Relaxed point defects in SnNb2O6 (C2/c)

Each is one defect in a periodic cell, named by the atoms that it adds and removes. Nearby atoms may have rearranged, and its site needn't be the most stable one. Unless it was free, the lattice is the bulk crystal's, which may come from another functional.

One O vacancy (Nb16O47Sn8, charge +2), loosely relaxed in r2SCAN:
71
Lattice="8.4747 2.4459 5.5443 8.6936 2.4459 -5.6262 0.1094 9.7834 -5.5852" pbc="T T T"
O 7.523 11.843 -8.88
O 6.372 9.612 -7.982
Sn 8.721 6.2 -7.07
Sn 8.316 10.842 -6.84
Nb 5.788 8.443 -6.616
O 12.41 11.912 -6.519
O 3.937 9.486 -6.406
O 7.468 7.695 -6.134
O 11.096 9.545 -5.995
O 6.466 10.044 -5.354
O 14.817 12.439 -5.291
O 6.34 5.143 -5.164
O 9.867 11.849 -5.181
O 9.895 6.884 -5.118
O 1.335 9.444 -5.009
O 13.471 10.106 -4.861
O 4.964 7.7 -4.77
Nb 11.523 11.08 -4.694
Nb 11.559 6.107 -4.641
Nb 2.983 8.625 -4.62
Sn 8.541 3.595 -4.316
Sn 8.726 8.429 -4.219
Nb 14.321 8.623 -3.89
Nb 5.828 11.002 -3.894
Nb 14.323 13.517 -3.834
Nb 5.744 6.258 -3.692
O 12.413 7.6 -3.678
O 12.43 12.521 -3.696
O 3.824 5.213 -3.65
O 3.863 10.113 -3.627
O 15.974 9.42 -3.395
O 7.416 6.985 -3.291
O 11.058 9.969 -3.253
O 7.423 11.838 -3.31
O 11 4.947 -3.236
O 2.508 7.578 -3.158
O 6.203 4.676 -2.45
O 14.81 7.164 -2.492
O 6.168 9.572 -2.474
O 9.875 12.567 -2.352
O 1.257 5.279 -2.313
O 9.869 7.665 -2.343
O 13.431 9.462 -2.062
O 4.846 2.123 -2.004
O 13.559 4.629 -1.968
O 4.856 7.004 -1.97
Nb 11.495 8.524 -1.891
Nb 2.936 1.157 -1.836
Nb 11.904 3.802 -1.841
Nb 2.909 6.076 -1.815
Sn 8.577 11.103 -1.456
Sn 8.646 6.152 -1.383
Nb 5.643 3.643 -1.024
Nb 14.343 6.284 -0.954
Nb 5.727 8.524 -0.979
O 12.396 7.04 -0.891
O 3.753 4.556 -0.83
O 7.285 2.794 -0.493
O 10.999 4.678 -0.493
O 15.98 5.327 -0.539
O 7.366 7.708 -0.546
O 2.426 2.224 -0.404
O 11.044 9.6 -0.436
O 6.145 5.091 0.329
O 9.808 6.956 0.427
O 4.782 2.711 0.833
O 13.389 5.21 0.754
Nb 11.475 6.179 0.937
Sn 8.55 3.588 1.329
Sn 8.568 8.479 1.342
O 10.965 5.081 2.338

One Nb vacancy (Nb15O48Sn8, charge -5), loosely relaxed in r2SCAN:
71
Lattice="8.4747 2.4459 5.5443 8.6936 2.4459 -5.6262 0.1094 9.7834 -5.5852" pbc="T T T"
O 6.274 9.527 -8.071
O 9.918 12.42 -7.971
Sn 8.799 11.073 -7.051
Sn 8.713 6.193 -6.991
Nb 5.799 8.564 -6.557
O 3.882 9.468 -6.491
O 12.603 11.795 -6.332
O 7.465 7.702 -6.109
O 11.163 9.564 -6.073
O 14.922 12.471 -5.271
O 6.284 5.137 -5.233
O 9.935 7.002 -5.191
O 6.258 9.992 -5.243
O 1.336 9.467 -5.137
O 9.877 11.8 -5.107
O 4.898 7.655 -4.791
Nb 11.614 11.096 -4.814
O 13.551 10.052 -4.723
Nb 11.565 6.107 -4.593
Nb 2.98 8.667 -4.588
Sn 8.658 8.44 -4.233
Sn 8.955 3.659 -3.863
Nb 5.704 6.137 -3.816
Nb 14.366 8.58 -3.798
O 3.924 10.067 -3.795
Nb 14.329 13.501 -3.849
Nb 5.691 11.069 -3.739
O 12.387 12.565 -3.683
O 3.881 5.257 -3.607
O 12.463 7.602 -3.647
O 16.045 9.395 -3.351
O 7.449 11.81 -3.39
O 7.317 2.093 -3.29
O 10.844 5.163 -3.279
O 7.388 6.985 -3.299
O 11.151 9.951 -3.288
O 2.505 7.514 -3.204
O 6.234 4.672 -2.435
O 14.847 7.185 -2.415
O 6.254 9.581 -2.445
O 1.255 5.248 -2.297
O 9.851 7.74 -2.34
O 13.569 4.671 -2.13
O 4.864 2.113 -1.962
O 13.465 9.453 -1.981
Nb 2.909 1.209 -1.872
Nb 2.953 5.988 -1.906
O 4.889 7.026 -1.947
Nb 11.525 8.59 -1.901
Sn 8.633 6.246 -1.382
Sn 8.594 11.142 -1.408
Nb 5.71 3.61 -1.013
Nb 14.264 6.024 -1.035
Nb 5.65 8.543 -1.018
O 3.823 4.573 -0.889
O 12.336 7.036 -0.89
O 15.913 5.246 -0.627
O 7.376 2.826 -0.524
O 11.02 9.622 -0.452
O 2.449 2.223 -0.374
O 7.353 7.744 -0.446
O 10.693 4.723 -0.33
O 6.166 5.065 0.373
O 9.783 7.094 0.444
O 13.355 5.203 0.731
Nb 11.363 5.987 0.709
O 4.798 2.766 0.79
Sn 8.543 3.546 1.298
Sn 8.509 8.506 1.347
O 10.996 5.146 2.412
O 9.723 2.834 3.239

One Nb vacancy (Nb15O48Sn8, charge -4, atomic moments summing to 0.8 μB), loosely relaxed in r2SCAN:
71
Lattice="8.4747 2.4459 5.5443 8.6936 2.4459 -5.6262 0.1094 9.7834 -5.5852" pbc="T T T"
O 6.289 9.539 -8.071
O 9.885 12.43 -7.908
Sn 8.694 6.216 -7.022
Sn 8.746 11.067 -6.993
Nb 5.795 8.564 -6.574
O 3.891 9.47 -6.487
O 12.605 11.793 -6.332
O 7.466 7.72 -6.109
O 11.162 9.573 -6.077
O 14.921 12.484 -5.275
O 6.329 5.145 -5.209
O 9.95 7.056 -5.224
O 6.263 10.001 -5.242
O 1.35 9.502 -5.115
O 9.872 11.801 -5.096
O 4.905 7.653 -4.79
Nb 11.61 11.093 -4.816
O 13.548 10.043 -4.724
Nb 11.521 6.105 -4.617
Nb 3.029 8.657 -4.588
Sn 8.649 8.455 -4.23
Sn 8.965 3.501 -3.877
Nb 14.326 13.507 -3.86
Nb 5.709 6.129 -3.801
Nb 14.356 8.579 -3.797
O 3.925 10.064 -3.772
Nb 5.705 11.073 -3.753
O 12.415 12.566 -3.695
O 3.89 5.258 -3.593
O 12.453 7.549 -3.628
O 10.625 5.056 -3.442
O 16.039 9.395 -3.357
O 7.445 11.835 -3.359
O 7.356 2.107 -3.285
O 7.407 6.972 -3.288
O 11.16 9.942 -3.289
O 2.522 7.53 -3.202
O 6.252 9.581 -2.456
O 6.25 4.663 -2.424
O 14.874 7.19 -2.401
O 9.871 7.711 -2.351
O 1.255 5.256 -2.316
O 13.6 4.676 -2.101
O 4.876 2.116 -1.965
O 13.467 9.451 -1.985
Nb 2.916 1.211 -1.894
Nb 2.947 5.99 -1.904
O 4.893 7.02 -1.94
Nb 11.519 8.589 -1.898
Sn 8.61 6.245 -1.393
Sn 8.569 11.17 -1.405
Nb 5.692 3.613 -1.002
Nb 14.275 6.042 -1.032
Nb 5.645 8.547 -1.028
O 3.803 4.564 -0.868
O 12.38 7.053 -0.87
O 7.349 2.81 -0.493
O 15.968 5.316 -0.528
O 7.354 7.746 -0.454
O 11.004 9.629 -0.458
O 2.44 2.244 -0.421
O 10.739 4.731 -0.371
O 6.157 5.056 0.384
O 9.786 7.09 0.431
O 13.376 5.209 0.75
Nb 11.365 5.991 0.691
O 4.761 2.753 0.803
Sn 8.55 3.561 1.307
Sn 8.509 8.508 1.323
O 10.997 5.13 2.386
O 9.73 2.827 3.236

One Sn vacancy (Nb16O48Sn7, charge -2), loosely relaxed in r2SCAN:
71
Lattice="8.4747 2.4459 5.5443 8.6936 2.4459 -5.6262 0.1094 9.7834 -5.5852" pbc="T T T"
O 7.462 11.818 -8.821
O 6.261 9.535 -8.037
O 10.023 12.55 -7.829
Sn 8.666 11.123 -7.139
Sn 8.725 6.189 -7.008
Nb 5.811 8.502 -6.577
O 12.501 11.93 -6.452
O 3.894 9.464 -6.438
O 7.486 7.712 -6.112
O 11.137 9.574 -6.019
O 6.251 5.14 -5.262
O 14.89 12.42 -5.263
O 1.395 9.373 -5.177
O 6.243 9.985 -5.229
O 9.902 6.958 -5.142
O 9.912 11.843 -5.101
O 4.924 7.661 -4.765
O 13.505 10.093 -4.801
Nb 11.567 6.152 -4.667
Nb 11.58 11.073 -4.664
Nb 2.964 8.647 -4.622
Sn 8.673 8.478 -4.222
Nb 5.758 6.163 -3.813
Nb 14.344 8.593 -3.83
Nb 5.765 11.073 -3.782
Nb 14.373 13.534 -3.831
O 3.842 5.208 -3.664
O 12.419 7.654 -3.707
O 12.404 12.554 -3.674
O 3.832 10.127 -3.63
O 16.007 9.41 -3.363
O 7.425 11.855 -3.367
O 7.432 6.956 -3.328
O 11.071 5.137 -3.21
O 2.46 7.53 -3.187
O 11.091 9.987 -3.228
O 14.789 7.138 -2.486
O 6.186 4.702 -2.437
O 6.209 9.569 -2.443
O 1.281 5.246 -2.304
O 9.85 7.714 -2.349
O 4.846 2.126 -1.977
O 13.463 4.582 -2.04
O 4.853 7.038 -1.976
O 13.446 9.448 -2.009
Nb 11.495 3.611 -1.904
Nb 11.529 8.501 -1.866
Nb 2.932 1.161 -1.828
Nb 2.938 6.084 -1.843
Sn 8.603 6.191 -1.461
Sn 8.664 11.127 -1.308
Nb 5.697 3.62 -1.019
Nb 14.327 6.038 -1.021
Nb 5.703 8.53 -0.989
O 3.79 4.587 -0.863
O 12.343 7.008 -0.91
O 15.92 5.231 -0.655
O 7.364 2.833 -0.525
O 7.366 7.698 -0.524
O 2.451 2.263 -0.411
O 11.018 4.691 -0.434
O 11.064 9.54 -0.415
O 6.151 5.094 0.347
O 9.795 6.96 0.44
O 4.799 2.765 0.803
O 13.392 5.23 0.753
Nb 11.465 6.155 0.901
Sn 8.561 3.564 1.341
Sn 8.556 8.462 1.348
O 10.977 5.101 2.355
O 9.741 2.835 3.24

One interstitial O atom (Nb16O49Sn8, charge -2), loosely relaxed in r2SCAN:
73
Lattice="8.4747 2.4459 5.5443 8.6936 2.4459 -5.6262 0.1094 9.7834 -5.5852" pbc="T T T"
O 7.517 11.844 -8.889
O 6.327 9.565 -7.996
O 9.876 7.902 -7.731
Sn 8.712 6.189 -7.263
Sn 8.685 11.082 -7.012
Nb 5.763 8.455 -6.629
O 12.471 11.913 -6.459
O 3.941 9.487 -6.399
O 7.396 7.601 -6.135
O 11.129 9.599 -5.984
O 6.248 5.023 -5.171
O 9.88 6.881 -5.222
O 6.265 9.921 -5.209
O 14.857 12.394 -5.248
O 1.289 9.439 -5.062
O 9.917 11.863 -5.123
O 4.866 7.606 -4.774
O 13.457 10.07 -4.824
Nb 11.513 6.138 -4.665
Nb 2.967 8.623 -4.659
Nb 11.544 11.012 -4.601
Sn 8.632 8.456 -4.43
Sn 8.608 3.584 -4.222
Nb 5.701 6.139 -3.797
Nb 14.236 8.583 -3.794
Nb 5.74 11.018 -3.809
Nb 14.314 13.497 -3.835
O 3.732 5.181 -3.647
O 12.362 7.62 -3.636
O 3.818 10.114 -3.634
O 12.478 12.454 -3.641
O 7.359 6.982 -3.384
O 15.812 9.493 -3.285
O 7.396 11.791 -3.288
O 11.041 5.088 -3.199
O 2.526 7.56 -3.186
O 11.021 9.965 -3.191
O 9.802 7.714 -2.717
O 14.796 7.1 -2.453
O 6.169 4.695 -2.406
O 6.158 9.541 -2.425
O 9.846 2.793 -2.326
O 9.865 12.534 -2.303
O 13.434 4.542 -2.006
O 4.85 7.005 -1.968
O 13.325 9.41 -1.988
O 4.918 2.1 -1.924
Nb 11.505 3.579 -1.861
Nb 2.936 1.189 -1.847
Nb 2.912 6.083 -1.814
Nb 11.372 8.4 -1.801
Sn 8.637 6.244 -1.643
Sn 8.619 11.064 -1.377
Nb 5.685 3.615 -0.965
Nb 14.267 6.023 -1.035
Nb 5.687 8.49 -0.978
O 12.453 6.978 -0.876
O 3.754 4.575 -0.834
O 7.357 7.643 -0.562
O 7.359 2.824 -0.513
O 15.955 5.251 -0.523
O 10.984 9.782 -0.545
O 10.967 4.681 -0.444
O 10.186 7.455 -0.386
O 2.462 2.196 -0.346
O 6.12 5.082 0.409
O 4.796 2.75 0.835
O 13.348 5.151 0.785
Nb 11.287 6.217 0.838
Sn 8.63 8.299 1.198
Sn 8.55 3.551 1.409
O 9.452 6.356 1.48
O 11.138 4.938 2.352

One interstitial Nb atom (Nb17O48Sn8, charge +5), loosely relaxed in r2SCAN:
73
Lattice="8.4747 2.4459 5.5443 8.6936 2.4459 -5.6262 0.1094 9.7834 -5.5852" pbc="T T T"
O 7.495 11.847 -8.887
O 6.28 9.537 -8.048
Sn 8.766 6.239 -6.982
Sn 8.698 11.145 -6.969
Nb 5.831 8.552 -6.54
O 3.813 9.4 -6.449
O 12.456 11.908 -6.433
O 7.48 7.747 -6.153
O 11.118 9.589 -5.959
O 14.891 12.417 -5.294
O 6.2 5.07 -5.232
O 9.932 6.974 -5.164
O 6.194 10.021 -5.238
O 1.296 9.368 -5.067
O 9.874 11.84 -5.104
O 4.878 7.663 -4.772
O 13.471 10.082 -4.789
Nb 11.515 6.046 -4.72
Nb 3.047 8.717 -4.628
Nb 11.533 11.025 -4.592
Sn 8.566 3.479 -4.309
Sn 8.665 8.551 -4.277
Sn 0.598 6.665 -3.944
Nb 5.733 6.167 -3.814
Nb 5.744 11.131 -3.789
Nb 14.346 13.427 -3.84
O 12.321 7.614 -3.674
Nb 13.949 8.574 -3.667
O 12.401 12.542 -3.669
O 3.821 5.204 -3.623
O 3.788 10.181 -3.647
O 7.492 6.886 -3.499
O 15.962 9.331 -3.476
O 2.457 7.561 -3.193
O 10.888 5.188 -3.138
O 11.071 9.999 -3.113
O 14.786 7.101 -2.509
O 6.162 9.6 -2.468
O 6.189 4.719 -2.419
O 9.831 7.676 -2.38
O 9.849 2.837 -2.316
O 1.293 5.364 -2.286
Sn 8.88 5.774 -2.294
O 4.853 2.12 -1.95
O 13.393 4.589 -2.042
O 4.822 7.06 -2.002
O 13.407 9.428 -1.963
Nb 2.917 1.131 -1.868
Nb 11.497 3.623 -1.815
Nb 2.995 6.083 -1.751
Nb 11.377 8.514 -1.73
Sn 8.549 11.069 -1.463
Nb 14.258 6.077 -1.065
Nb 5.672 3.596 -1.028
Nb 5.588 8.602 -1.04
O 12.327 7.021 -0.877
O 3.806 4.593 -0.789
O 7.301 7.648 -0.695
O 7.348 2.861 -0.469
O 15.929 5.272 -0.536
O 2.402 2.174 -0.357
O 10.963 4.672 -0.401
O 10.808 9.469 -0.246
O 6.242 5.223 0.39
Nb 7.916 6.338 0.475
O 9.766 6.883 0.581
O 4.791 2.828 0.835
O 13.352 5.161 0.78
Nb 11.585 6.108 0.984
Sn 8.578 3.511 1.37
O 7.299 2.118 2.273
O 10.974 5.107 2.412
O 9.71 2.848 3.196

One interstitial Nb atom (Nb17O48Sn8, charge +4, atomic moments summing to 0.9 μB), loosely relaxed in r2SCAN:
73
Lattice="8.4747 2.4459 5.5443 8.6936 2.4459 -5.6262 0.1094 9.7834 -5.5852" pbc="T T T"
O 7.482 11.859 -8.885
O 6.276 9.537 -8.054
Sn 8.76 6.218 -6.964
Sn 8.71 11.119 -6.985
Nb 5.814 8.528 -6.565
O 3.816 9.421 -6.436
O 12.453 11.926 -6.447
O 7.472 7.74 -6.151
O 11.139 9.599 -5.966
O 14.882 12.426 -5.295
O 6.199 5.067 -5.22
O 6.192 10.01 -5.242
O 9.937 6.997 -5.147
O 1.297 9.391 -5.081
O 9.877 11.837 -5.123
O 4.88 7.667 -4.76
O 13.466 10.123 -4.78
Nb 11.553 6.144 -4.674
Nb 3.028 8.694 -4.631
Nb 11.541 11.038 -4.58
Sn 8.567 3.488 -4.306
Sn 8.658 8.561 -4.276
Sn 0.574 6.547 -3.933
Nb 5.728 6.167 -3.813
Nb 5.736 11.114 -3.807
Nb 14.326 13.448 -3.843
O 12.361 7.637 -3.669
Nb 14.102 8.637 -3.708
O 12.393 12.548 -3.667
O 3.829 5.206 -3.621
O 3.787 10.159 -3.641
O 7.497 6.886 -3.495
O 16.066 9.29 -3.399
O 2.442 7.53 -3.213
O 10.888 5.188 -3.145
O 11.037 10.008 -3.132
O 14.772 7.111 -2.471
O 6.172 9.597 -2.47
O 6.191 4.717 -2.418
O 9.848 7.676 -2.4
O 9.846 2.828 -2.331
Sn 8.898 5.792 -2.299
O 1.297 5.347 -2.249
O 4.836 2.104 -1.957
O 13.385 4.584 -2.046
O 4.823 7.069 -2
O 13.371 9.447 -1.948
Nb 2.906 1.165 -1.82
Nb 11.487 3.635 -1.83
Nb 11.428 8.513 -1.768
Nb 3.004 6.083 -1.747
Sn 8.566 11.072 -1.45
Nb 14.245 6.068 -1.057
Nb 5.685 3.576 -1.036
Nb 5.577 8.623 -1.038
O 12.323 7.012 -0.867
O 3.811 4.589 -0.803
O 7.279 7.634 -0.697
O 7.352 2.826 -0.49
O 15.924 5.266 -0.524
O 2.416 2.223 -0.353
O 10.942 4.69 -0.414
O 10.854 9.495 -0.301
O 6.195 5.108 0.388
Nb 7.851 6.276 0.434
O 9.745 6.946 0.632
O 4.782 2.802 0.821
O 13.333 5.161 0.782
Nb 11.526 6.139 0.976
Sn 8.588 3.488 1.38
O 7.293 2.107 2.269
O 10.967 5.103 2.401
O 9.701 2.857 3.203

One interstitial Sn atom (Nb16O48Sn9, charge +4), loosely relaxed in r2SCAN:
73
Lattice="8.4747 2.4459 5.5443 8.6936 2.4459 -5.6262 0.1094 9.7834 -5.5852" pbc="T T T"
O 6.338 9.573 -8.042
Sn 8.709 11.062 -6.986
Nb 5.86 8.504 -6.585
O 12.453 11.901 -6.479
O 3.9 9.46 -6.403
O 7.44 7.624 -6.147
O 11.073 9.571 -5.997
Sn 8.267 5.873 -5.413
O 6.289 10.012 -5.264
O 14.844 12.443 -5.275
O 6.265 5.133 -5.225
O 1.343 9.402 -5.097
O 9.903 11.872 -5.134
O 9.94 7.039 -4.987
O 13.497 10.1 -4.811
O 4.931 7.678 -4.746
Nb 11.592 11.066 -4.659
Nb 11.655 6.135 -4.63
Nb 3.026 8.588 -4.582
Sn 8.72 3.377 -4.16
Sn 8.876 8.707 -3.991
Nb 14.32 8.606 -3.849
Nb 5.74 11.011 -3.815
Nb 14.32 13.485 -3.818
O 3.868 5.195 -3.652
Nb 5.647 6.21 -3.682
O 12.458 7.63 -3.658
O 12.402 12.569 -3.678
O 7.53 6.819 -3.574
O 3.844 10.099 -3.631
O 16.102 9.347 -3.528
O 7.395 2.107 -3.27
O 11.044 9.953 -3.26
O 11.053 5.081 -3.239
O 2.521 7.536 -3.145
O 6.204 9.54 -2.47
O 9.823 2.853 -2.402
O 6.262 4.686 -2.424
O 1.317 5.188 -2.374
O 14.838 7.157 -2.438
O 9.871 7.764 -2.28
O 4.831 2.137 -1.985
O 13.411 4.571 -2.01
O 4.879 6.998 -1.964
O 13.434 9.486 -2.032
Nb 2.967 1.128 -1.771
Nb 11.532 3.614 -1.849
Nb 2.9 6.05 -1.789
Nb 11.583 8.535 -1.826
Sn 8.68 6.189 -1.401
Sn 8.617 11.107 -1.419
Nb 14.287 6.037 -1.058
Nb 5.697 3.625 -1.024
Nb 5.725 8.543 -0.982
O 12.389 7.015 -0.871
O 3.819 4.587 -0.849
O 7.395 7.74 -0.596
O 15.964 5.285 -0.502
O 2.382 2.279 -0.415
O 7.388 2.849 -0.439
O 11 4.673 -0.414
O 11.042 9.578 -0.396
O 6.136 5.06 0.385
O 9.831 6.945 0.459
O 4.786 2.731 0.809
O 13.382 5.202 0.78
Nb 11.512 6.157 0.891
Sn 8.568 8.567 1.247
Sn 8.481 3.438 1.326
O 7.274 2.085 2.319
O 10.844 5.173 2.411
Sn 8.866 5.76 3.085
O 9.76 2.829 3.242

One interstitial Sn atom (Nb16O48Sn9, charge +2), loosely relaxed in r2SCAN:
73
Lattice="8.4747 2.4459 5.5443 8.6936 2.4459 -5.6262 0.1094 9.7834 -5.5852" pbc="T T T"
O 6.305 9.577 -8.036
Sn 8.727 11.193 -6.991
Sn 8.775 6.147 -6.915
Nb 5.813 8.547 -6.569
O 3.886 9.493 -6.395
O 12.451 11.941 -6.433
O 7.495 7.738 -6.2
O 11.135 9.584 -5.941
O 14.832 12.509 -5.284
O 6.256 5.076 -5.183
O 6.282 9.966 -5.202
O 1.296 9.352 -5.081
O 9.916 11.902 -5.11
O 9.817 6.846 -4.949
O 4.882 7.657 -4.774
O 13.494 10.17 -4.762
Nb 11.659 6.202 -4.697
Nb 2.993 8.621 -4.598
Nb 11.587 11.086 -4.603
Sn 8.595 3.471 -4.367
Sn 8.643 8.64 -4.375
Nb 5.718 6.191 -3.787
Nb 5.729 11.041 -3.77
Nb 14.325 13.509 -3.829
O 12.397 7.695 -3.684
Nb 14.26 8.683 -3.732
O 3.863 5.197 -3.577
O 3.814 10.111 -3.621
O 12.42 12.594 -3.647
O 7.385 7.087 -3.484
O 7.389 2.135 -3.284
O 7.409 11.794 -3.259
O 11.125 5.175 -3.194
O 2.435 7.502 -3.189
O 11.088 10.053 -3.166
Sn 9.004 5.861 -2.695
O 14.783 7.155 -2.451
O 9.867 2.877 -2.353
O 6.285 4.76 -2.386
O 9.859 7.784 -2.409
O 6.188 9.589 -2.427
O 9.86 12.558 -2.277
O 1.256 5.301 -2.15
O 4.847 2.167 -1.954
O 13.421 4.583 -1.999
O 4.836 7.047 -1.963
O 13.428 9.479 -1.984
Nb 2.942 1.183 -1.799
Nb 11.528 3.631 -1.8
Nb 2.967 6.121 -1.77
Nb 11.485 8.527 -1.828
Sn 8.586 10.981 -1.393
Nb 5.712 3.637 -1.011
Nb 14.256 6.082 -1.034
Nb 5.713 8.533 -0.969
O 12.358 7.04 -0.874
O 3.78 4.587 -0.837
O 15.93 5.24 -0.564
O 7.352 2.868 -0.457
O 7.338 7.773 -0.512
O 2.405 2.272 -0.389
O 10.941 4.763 -0.433
O 10.984 9.608 -0.408
Sn 8.181 5.916 0.031
O 6.047 5.172 0.38
O 9.865 7.141 0.647
O 4.804 2.767 0.834
O 13.363 5.223 0.788
Nb 11.507 6.18 0.975
Sn 8.599 3.45 1.566
Sn 8.68 8.678 1.663
O 7.418 6.841 2.014
O 10.914 5.085 2.361

One interstitial Sn atom (Nb16O48Sn9, charge +3, atomic moments summing to 0.9 μB), loosely relaxed in r2SCAN:
73
Lattice="8.4747 2.4459 5.5443 8.6936 2.4459 -5.6262 0.1094 9.7834 -5.5852" pbc="T T T"
O 7.515 11.828 -8.849
O 6.321 9.565 -8.039
Sn 8.702 11.009 -6.985
Nb 5.849 8.509 -6.579
O 12.467 11.904 -6.467
O 3.888 9.465 -6.403
O 7.449 7.68 -6.137
O 11.085 9.573 -6.002
Sn 8.277 5.888 -5.453
O 6.276 10.025 -5.263
O 14.858 12.42 -5.272
O 6.218 5.146 -5.219
O 1.339 9.412 -5.089
O 9.9 11.829 -5.133
O 9.971 7.084 -4.977
O 13.493 10.092 -4.817
O 4.925 7.69 -4.74
Nb 11.593 11.056 -4.661
Nb 11.642 6.143 -4.627
Nb 3.019 8.601 -4.577
Sn 8.72 3.391 -4.097
Sn 8.855 8.698 -3.967
Nb 14.319 8.608 -3.847
Nb 5.749 11.025 -3.81
Nb 14.319 13.475 -3.828
Nb 5.661 6.214 -3.693
O 12.405 12.553 -3.677
O 3.852 5.203 -3.65
O 7.544 6.818 -3.582
O 12.462 7.623 -3.647
O 3.845 10.111 -3.627
O 16.058 9.407 -3.534
O 11.039 9.939 -3.257
O 11.042 5.072 -3.235
O 2.514 7.548 -3.146
O 6.206 9.544 -2.472
O 6.247 4.688 -2.423
O 1.307 5.225 -2.395
O 14.861 7.167 -2.437
O 9.848 2.793 -2.347
O 9.865 7.751 -2.259
O 4.839 2.128 -1.981
O 13.43 4.578 -2.009
O 4.856 7 -1.953
O 13.433 9.477 -2.028
Nb 11.533 3.609 -1.85
Nb 2.964 1.142 -1.772
Nb 2.906 6.048 -1.794
Nb 11.579 8.537 -1.824
Sn 8.682 6.164 -1.392
Sn 8.62 11.137 -1.419
Nb 14.296 6.046 -1.059
Nb 5.694 3.62 -1.02
Nb 5.722 8.531 -0.993
O 12.385 7.012 -0.88
O 3.805 4.575 -0.848
O 7.395 7.723 -0.617
O 7.376 2.811 -0.482
O 15.956 5.289 -0.5
O 2.378 2.283 -0.409
O 11.009 4.673 -0.42
O 11.043 9.574 -0.388
O 6.145 5.053 0.386
O 9.796 6.91 0.49
O 4.79 2.74 0.813
O 13.392 5.2 0.781
Nb 11.525 6.167 0.889
Sn 8.568 8.578 1.226
Sn 8.492 3.448 1.271
O 7.285 2.1 2.303
O 10.918 5.164 2.399
Sn 8.867 5.781 3.038
O 9.763 2.843 3.234

O in place of one Nb atom (Nb15O49Sn8, charge +1), loosely relaxed in r2SCAN:
72
Lattice="8.4747 2.4459 5.5443 8.6936 2.4459 -5.6262 0.1094 9.7834 -5.5852" pbc="T T T"
O 6.402 9.594 -8.017
Sn 8.673 6.154 -7.16
Sn 8.741 11.122 -6.879
Nb 5.894 8.571 -6.538
O 3.955 9.428 -6.452
O 12.612 11.798 -6.336
O 7.529 7.662 -6.067
O 11.046 9.693 -6.056
O 10.204 7.325 -5.475
O 6.328 9.945 -5.206
O 14.948 12.434 -5.245
O 1.436 9.429 -5.06
O 9.93 11.936 -5.148
O 6.408 4.99 -4.971
Nb 11.624 11.15 -4.77
Nb 11.439 6.112 -4.718
O 5.002 7.568 -4.721
O 13.508 9.987 -4.744
Nb 3.099 8.572 -4.537
Sn 8.777 3.455 -4.331
Sn 8.757 8.511 -4.322
O 9.898 5.113 -4.018
Nb 14.349 8.552 -3.813
Nb 14.394 13.494 -3.835
Nb 5.866 6.167 -3.662
O 3.938 10.021 -3.712
Nb 5.701 11.058 -3.735
O 12.516 12.523 -3.669
O 12.477 7.449 -3.618
O 3.929 5.148 -3.507
O 7.427 2.226 -3.381
O 16.033 9.396 -3.332
O 11.135 9.953 -3.279
O 7.47 11.769 -3.306
O 7.614 6.886 -3.179
O 2.575 7.48 -3.129
O 1.35 5.172 -2.465
O 10.034 7.607 -2.498
O 6.253 9.477 -2.455
O 9.546 3.043 -2.379
O 6.384 4.718 -2.268
O 14.891 7.232 -2.3
O 9.923 12.542 -2.348
O 4.906 2.146 -2.013
O 13.732 4.617 -2.009
O 13.487 9.447 -1.975
Nb 3.004 1.104 -1.89
O 4.871 6.945 -1.912
Nb 11.634 8.65 -1.935
O 10.438 3.966 -1.762
Nb 2.877 6.006 -1.698
Sn 8.594 11.099 -1.482
Sn 8.74 6.535 -1.436
Nb 5.714 3.591 -0.953
Nb 14.262 6.07 -1
Nb 5.62 8.534 -1.009
O 9.666 4.763 -0.862
O 3.854 4.552 -0.771
O 12.413 6.967 -0.822
O 2.511 2.29 -0.548
O 16.145 5.437 -0.469
O 7.324 2.734 -0.397
O 7.39 7.622 -0.447
O 11.076 9.53 -0.422
O 9.855 6.983 0.334
O 6.237 4.977 0.468
O 13.293 5.125 0.729
O 4.713 2.695 0.85
Nb 11.571 6.288 0.984
Sn 8.519 3.599 1.405
Sn 8.552 8.492 1.351
O 10.985 4.977 2.158

O in place of one Nb atom (Nb15O49Sn8, charge -1), loosely relaxed in r2SCAN:
72
Lattice="8.4747 2.4459 5.5443 8.6936 2.4459 -5.6262 0.1094 9.7834 -5.5852" pbc="T T T"
O 6.341 9.563 -8.025
Sn 8.783 11.218 -7.096
Sn 8.741 6.159 -6.966
Nb 5.837 8.559 -6.555
O 3.95 9.519 -6.414
O 12.722 11.69 -6.406
O 7.514 7.677 -6.115
O 11.219 9.505 -6.046
O 10.008 7.018 -5.199
O 6.369 9.918 -5.199
O 9.995 11.881 -5.204
O 14.987 12.32 -5.239
Nb 11.705 11.127 -4.952
O 6.597 4.735 -4.939
O 1.284 9.61 -4.855
O 5.018 7.523 -4.772
O 13.698 9.985 -4.779
Nb 11.582 6.112 -4.554
Nb 2.945 8.693 -4.592
Sn 8.238 3.434 -4.519
Sn 8.686 8.459 -4.343
Nb 14.234 13.401 -3.914
Nb 14.445 8.534 -3.78
Nb 5.726 6.072 -3.749
O 4.006 9.956 -3.712
Nb 5.719 10.977 -3.749
O 12.434 12.503 -3.661
O 4.024 5.124 -3.58
O 12.538 7.599 -3.615
O 7.301 2.067 -3.369
O 7.665 6.713 -3.397
O 7.493 11.732 -3.362
O 16.16 9.3 -3.316
O 11.202 9.981 -3.337
O 2.53 7.495 -3.213
O 10.744 5.534 -3.077
O 8.695 4.129 -2.644
O 6.383 9.503 -2.386
O 14.898 7.204 -2.263
O 9.885 7.871 -2.278
O 9.898 12.562 -2.278
O 9.693 3.173 -2.201
O 6.298 4.725 -2.247
O 1.278 5.261 -2.186
O 13.601 4.617 -2.122
O 4.861 2.13 -2.02
O 4.976 6.981 -2.02
Nb 11.58 8.74 -1.981
O 13.529 9.464 -1.991
Nb 3.012 5.983 -1.863
Sn 8.951 6.14 -1.87
Nb 2.93 1.213 -1.836
Sn 8.55 10.987 -1.639
Nb 14.104 6.021 -1.071
Nb 5.703 3.56 -0.961
Nb 5.914 8.368 -0.974
O 3.851 4.573 -0.827
O 12.388 7.042 -0.836
O 7.535 7.323 -0.734
O 15.913 5.116 -0.64
O 7.365 2.727 -0.485
O 11.099 9.767 -0.496
O 10.007 5.245 -0.41
O 2.432 2.222 -0.334
O 6.237 4.896 0.513
O 13.247 5.055 0.672
Nb 11.274 6.129 0.736
O 4.776 2.662 0.832
O 10.131 7.547 0.76
Sn 8.56 3.549 1.313
Sn 8.59 8.587 1.645
O 10.93 5.078 2.297
